Relaxed structures: Pnnm PtGe2(101) on P63/mmc BN(0001)

2 cells of PtGe2(101) on 15 of BN(0001), with [11-1] along [7-5-20]; the film is strained by +0.6% and +0.6% in the plane and −0.5% along its normal. The learned potential PET-MAD placed the film on the substrate, for up to three pairs of terminations. DFT then relaxed up to 6 Å on each side of the interface, with the rest of the substrate held and the rest of the film rigid, and the same atoms of each slab alone.

The interface (90 B, 40 Ge, 90 N and 20 Pt atoms), relaxed in r2SCAN+rVV10:
240
Lattice="-2.5023 8.6682 0 -8.758 -2.1671 0 0 0 44.8" pbc="T T F"
N -7.49 -1.444 7.103
B -8.741 -0.722 7.103
B -6.239 -0.722 7.103
B -3.737 -0.722 7.103
N -8.741 0.723 7.103
N -6.239 0.723 7.103
N -3.737 0.723 7.103
N -1.235 0.723 7.103
B -7.49 1.445 7.103
B -4.988 1.445 7.103
B -2.486 1.445 7.103
N -9.993 2.89 7.103
N -7.49 2.89 7.103
N -4.988 2.89 7.103
N -2.486 2.89 7.103
B -8.741 3.612 7.103
B -6.239 3.612 7.103
B -3.737 3.612 7.103
B -1.234 3.612 7.103
N -8.741 5.057 7.103
N -6.239 5.057 7.103
N -3.737 5.057 7.103
B -9.992 5.779 7.103
B -7.49 5.779 7.103
B -4.988 5.779 7.103
B -2.486 5.779 7.103
N -7.49 7.224 7.103
N -4.988 7.224 7.103
N -2.486 7.224 7.103
B -3.737 7.946 7.103
B -7.516 -1.454 10.426
N -8.768 -0.732 10.426
N -6.265 -0.732 10.426
N -3.763 -0.732 10.426
B -8.768 0.713 10.426
B -6.265 0.713 10.426
B -3.763 0.713 10.426
B -1.261 0.713 10.426
N -7.517 1.436 10.426
N -5.014 1.436 10.426
N -2.512 1.436 10.426
B -10.019 2.88 10.426
B -7.516 2.88 10.426
B -5.014 2.88 10.426
B -2.512 2.88 10.426
N -8.768 3.603 10.426
N -6.265 3.603 10.426
N -3.763 3.603 10.426
N -1.261 3.603 10.426
B -8.768 5.047 10.426
B -6.265 5.047 10.426
B -3.763 5.047 10.426
N -10.019 5.77 10.426
N -7.517 5.77 10.426
N -5.014 5.77 10.426
N -2.512 5.77 10.426
B -7.516 7.214 10.426
B -5.014 7.214 10.426
B -2.512 7.214 10.426
N -3.763 7.937 10.426
N -7.507 -1.445 13.795
B -8.758 -0.722 13.795
B -6.256 -0.722 13.795
B -3.753 -0.722 13.795
N -8.758 0.722 13.795
N -6.256 0.722 13.795
N -3.753 0.722 13.795
N -1.251 0.722 13.795
B -7.507 1.445 13.795
B -5.005 1.445 13.795
B -2.502 1.445 13.795
N -10.009 2.889 13.795
N -7.507 2.889 13.795
N -5.005 2.889 13.795
N -2.502 2.889 13.795
B -8.758 3.612 13.795
B -6.256 3.612 13.795
B -3.753 3.612 13.795
B -1.251 3.612 13.795
N -8.758 5.056 13.795
N -6.256 5.056 13.795
N -3.753 5.056 13.795
B -10.009 5.779 13.795
B -7.507 5.779 13.795
B -5.005 5.779 13.795
B -2.502 5.779 13.795
N -7.507 7.223 13.795
N -5.005 7.223 13.795
N -2.502 7.223 13.795
B -3.753 7.946 13.795
B -7.507 -1.445 17.03
N -8.758 -0.722 17.03
N -6.256 -0.722 17.03
N -3.753 -0.722 17.03
B -8.758 0.722 17.03
B -6.256 0.722 17.03
B -3.753 0.722 17.03
B -1.251 0.722 17.03
N -7.507 1.445 17.03
N -5.005 1.445 17.03
N -2.502 1.445 17.03
B -10.009 2.889 17.03
B -7.507 2.889 17.03
B -5.005 2.889 17.03
B -2.502 2.889 17.03
N -8.758 3.612 17.03
N -6.256 3.612 17.03
N -3.753 3.612 17.03
N -1.251 3.612 17.03
B -8.758 5.056 17.03
B -6.256 5.056 17.03
B -3.753 5.056 17.03
N -10.009 5.779 17.03
N -7.507 5.779 17.03
N -5.005 5.779 17.03
N -2.502 5.779 17.03
B -7.507 7.223 17.03
B -5.005 7.223 17.03
B -2.502 7.223 17.03
N -3.753 7.946 17.03
N -7.488 -1.439 20.347
B -8.739 -0.716 20.348
B -6.237 -0.716 20.347
B -3.734 -0.716 20.347
N -8.739 0.728 20.348
N -6.237 0.728 20.348
N -3.734 0.728 20.348
N -1.232 0.728 20.347
B -7.488 1.451 20.349
B -4.986 1.451 20.348
B -2.483 1.451 20.348
N -9.99 2.895 20.348
N -7.488 2.896 20.349
N -4.986 2.895 20.349
N -2.483 2.896 20.349
B -8.739 3.618 20.348
B -6.237 3.618 20.349
B -3.734 3.618 20.349
B -1.232 3.618 20.348
N -8.739 5.063 20.346
N -6.237 5.063 20.347
N -3.734 5.063 20.349
B -9.99 5.785 20.347
B -7.488 5.785 20.347
B -4.986 5.785 20.348
B -2.483 5.785 20.348
N -7.488 7.23 20.346
N -4.986 7.23 20.346
N -2.483 7.229 20.346
B -3.734 7.952 20.347
B -7.481 -1.439 23.649
N -8.731 -0.716 23.641
N -6.229 -0.717 23.645
N -3.727 -0.717 23.635
B -8.729 0.728 23.65
B -6.228 0.728 23.647
B -3.726 0.728 23.648
B -1.224 0.729 23.645
N -7.478 1.45 23.647
N -4.977 1.451 23.648
N -2.475 1.452 23.646
B -9.982 2.896 23.649
N -8.73 3.618 23.647
B -8.729 5.063 23.643
B -6.227 5.063 23.648
N -9.981 5.784 23.636
N -7.479 5.784 23.638
N -4.977 5.786 23.643
N -2.474 5.785 23.64
B -7.479 7.228 23.639
B -4.977 7.229 23.641
B -2.474 7.23 23.638
N -3.725 7.952 23.638
B -7.478 2.895 23.658
B -4.978 2.895 23.661
B -2.474 2.895 23.661
N -6.227 3.618 23.652
N -3.726 3.619 23.673
N -1.223 3.618 23.655
B -3.726 5.065 23.662
Pt -3.615 4.265 26.949
Pt -6.73 -1.133 26.954
Pt -2.372 -0.085 26.98
Pt -8.02 3.175 26.967
Ge -1.19 3.744 27.016
Ge -6.811 6.993 27.04
Ge -6.348 1.346 27.055
Ge -3.209 6.748 27.051
Ge -0.414 1.415 27.168
Ge -3.932 1.833 27.193
Ge -6.054 4.657 27.169
Ge -9.563 5.103 27.179
Ge -3.608 5.162 29.249
Ge -3.162 -0.552 29.275
Ge -6.735 -0.254 29.259
Ge -8.794 2.697 29.266
Pt -9.241 0.251 29.607
Pt -4.848 1.368 29.611
Pt -10.478 4.617 29.605
Pt -6.114 5.669 29.606
Ge -0.842 -0.014 29.991
Ge -2.917 2.891 30.003
Ge -6.478 3.237 29.992
Ge -8.549 6.139 30.005
Ge -4.403 0.143 31.796
Ge -7.943 0.459 31.774
Ge -10.033 3.394 31.796
Ge -4.815 5.876 31.774
Pt -6.055 2.038 32.211
Pt -1.676 3.123 32.211
Pt -7.307 6.373 32.211
Pt -2.927 7.456 32.211
Ge -7.295 -1.798 32.645
Ge -2.078 0.681 32.623
Ge -4.167 3.62 32.645
Ge -7.708 3.932 32.623
Ge -5.616 0.833 34.445
Ge -9.171 1.175 34.437
Ge -2.488 6.25 34.445
Ge -6.043 6.593 34.437
Pt -7.236 2.707 34.81
Pt -2.847 3.809 34.811
Pt -8.477 7.059 34.811
Pt -4.108 8.125 34.81
Ge -8.469 -1.118 35.146
Ge -3.274 1.368 35.136
Ge -5.341 4.299 35.146
Ge -8.904 4.619 35.136
Ge -6.971 1.571 37.209
Ge -1.731 4.141 37.209
Ge -3.844 6.988 37.209
Ge -7.361 7.392 37.209
Pt -7.338 -0.901 37.314
Pt -2.905 0.28 37.309
Pt -8.535 3.531 37.309
Pt -4.211 4.516 37.314
Ge -0.953 1.75 37.657
Ge -4.509 2.092 37.653
Ge -6.583 5 37.657
Ge -10.139 5.342 37.653

The strained slab of Pnnm PtGe2(101) alone (40 Ge and 20 Pt atoms), relaxed in r2SCAN+rVV10:
60
Lattice="-2.5023 8.6682 0 -8.758 -2.1671 0 0 0 24" pbc="T T F"
Pt -6.777 -1.138 6.694
Pt -2.414 -0.08 6.69
Ge -6.379 1.334 6.733
Pt -8.044 3.171 6.69
Ge -1.226 3.756 6.736
Pt -3.649 4.279 6.694
Ge -3.251 6.751 6.733
Ge -6.856 7.006 6.736
Ge -0.462 1.416 6.881
Ge -3.969 1.842 6.88
Ge -6.092 4.667 6.881
Ge -9.599 5.093 6.88
Ge -3.181 -0.541 8.985
Ge -6.748 -0.231 8.982
Ge -8.811 2.71 8.985
Ge -3.62 5.186 8.982
Pt -9.26 0.266 9.314
Pt -4.861 1.383 9.315
Pt -10.491 4.634 9.315
Pt -6.133 5.684 9.314
Ge -0.859 0.001 9.704
Ge -2.935 2.908 9.717
Ge -6.49 3.251 9.704
Ge -8.565 6.158 9.717
Ge -4.416 0.162 11.508
Ge -7.955 0.477 11.486
Ge -10.046 3.412 11.508
Ge -4.828 5.894 11.486
Pt -6.068 2.056 11.922
Pt -1.689 3.141 11.923
Pt -7.319 6.391 11.923
Pt -2.94 7.474 11.922
Ge -2.091 0.7 12.335
Ge -7.721 3.95 12.335
Ge -7.308 -1.78 12.357
Ge -4.18 3.638 12.357
Ge -9.184 1.194 14.149
Ge -6.056 6.611 14.149
Ge -5.629 0.851 14.157
Ge -2.501 6.269 14.157
Pt -7.249 2.725 14.522
Pt -2.859 3.827 14.523
Pt -8.49 7.078 14.523
Pt -4.121 8.143 14.522
Ge -3.286 1.387 14.848
Ge -8.917 4.637 14.848
Ge -8.482 -1.1 14.858
Ge -5.354 4.318 14.858
Ge -6.984 1.589 16.921
Ge -1.744 4.16 16.921
Ge -3.856 7.006 16.921
Ge -7.374 7.41 16.921
Pt -7.351 -0.883 17.026
Pt -2.918 0.299 17.021
Pt -8.548 3.549 17.021
Pt -4.223 4.535 17.026
Ge -0.966 1.768 17.369
Ge -4.521 2.11 17.365
Ge -6.596 5.019 17.369
Ge -10.152 5.361 17.365
